Relaxed structures: P63/mmc Tc(0001) on I4/mmm In(110)

5 cells of Tc(0001) on 3 of In(110), with [1-100] along [001]; the film is strained by +2.7% and −0.3% in the plane and −0.6% along its normal. The learned potential PET-MAD placed the film on the substrate, for up to three pairs of terminations. DFT then relaxed up to 6 Å on each side of the interface, with the rest of the substrate held and the rest of the film rigid, and the same atoms of each slab alone.

The interface (In15Tc30), relaxed in r2SCAN+rVV10:
45
Lattice="-3.3536 3.3224 0 -3.2605 -6.6448 0 0 0 35.84" pbc="T T F"
In -3.29 -3.324 6.778
In -3.321 -0.001 6.778
In -3.352 3.321 6.778
In -4.967 -1.667 9.114
In -1.645 -1.667 9.114
In -1.676 1.656 9.114
In -3.291 -3.322 11.448
In -3.322 0 11.448
In 0 0 11.448
In -4.957 -1.632 13.842
In -1.604 -1.589 13.825
In -5.039 -4.815 13.937
In -3.408 -6.422 16.127
In -3.099 -3.279 16.099
In -3.266 -0.074 16.101
Tc -3.093 -4.76 18.509
Tc -5.729 -4.091 18.511
Tc -3.804 -2.054 18.501
Tc -1.796 -0.086 18.505
Tc -4.509 0.593 18.496
Tc -3.361 -0.544 20.548
Tc -4.609 -5.231 20.567
Tc -2.672 -3.205 20.552
Tc -5.323 -2.57 20.557
Tc -0.668 -1.221 20.553
Tc -3.074 -4.684 22.828
Tc -5.749 -4.023 22.822
Tc -3.76 -2.035 22.826
Tc -1.795 -0.04 22.823
Tc -4.452 0.619 22.822
Tc -4.596 -5.175 24.926
Tc -2.621 -3.181 24.926
Tc -5.286 -2.517 24.926
Tc -0.646 -1.188 24.926
Tc -3.311 -0.523 24.926
Tc -3.072 -4.706 27.115
Tc -5.736 -4.041 27.115
Tc -3.761 -2.048 27.115
Tc -1.786 -0.055 27.115
Tc -4.451 0.61 27.115
Tc -4.587 -5.174 29.19
Tc -2.612 -3.181 29.19
Tc -5.276 -2.516 29.19
Tc -0.637 -1.187 29.19
Tc -3.301 -0.523 29.19

The strained slab of P63/mmc Tc(0001) alone (Tc30), relaxed in r2SCAN+rVV10:
30
Lattice="-3.3536 3.3224 0 -3.2605 -6.6448 0 0 0 24" pbc="T T F"
Tc -3.139 -4.745 6.675
Tc -5.803 -4.081 6.675
Tc -3.828 -2.088 6.675
Tc -1.853 -0.094 6.675
Tc -4.517 0.57 6.675
Tc -4.677 -5.212 8.694
Tc -2.702 -3.219 8.694
Tc -5.366 -2.554 8.694
Tc -0.727 -1.225 8.694
Tc -3.391 -0.561 8.694
Tc -3.097 -4.71 10.973
Tc -5.761 -4.045 10.973
Tc -3.787 -2.052 10.973
Tc -1.812 -0.059 10.973
Tc -4.476 0.606 10.973
Tc -4.611 -5.184 13.069
Tc -2.636 -3.19 13.069
Tc -5.3 -2.526 13.069
Tc -0.661 -1.197 13.069
Tc -3.325 -0.532 13.069
Tc -3.086 -4.715 15.259
Tc -5.751 -4.05 15.259
Tc -3.776 -2.057 15.259
Tc -1.801 -0.064 15.259
Tc -4.465 0.601 15.259
Tc -4.601 -5.183 17.333
Tc -2.626 -3.19 17.333
Tc -5.29 -2.525 17.333
Tc -0.651 -1.196 17.333
Tc -3.315 -0.532 17.333
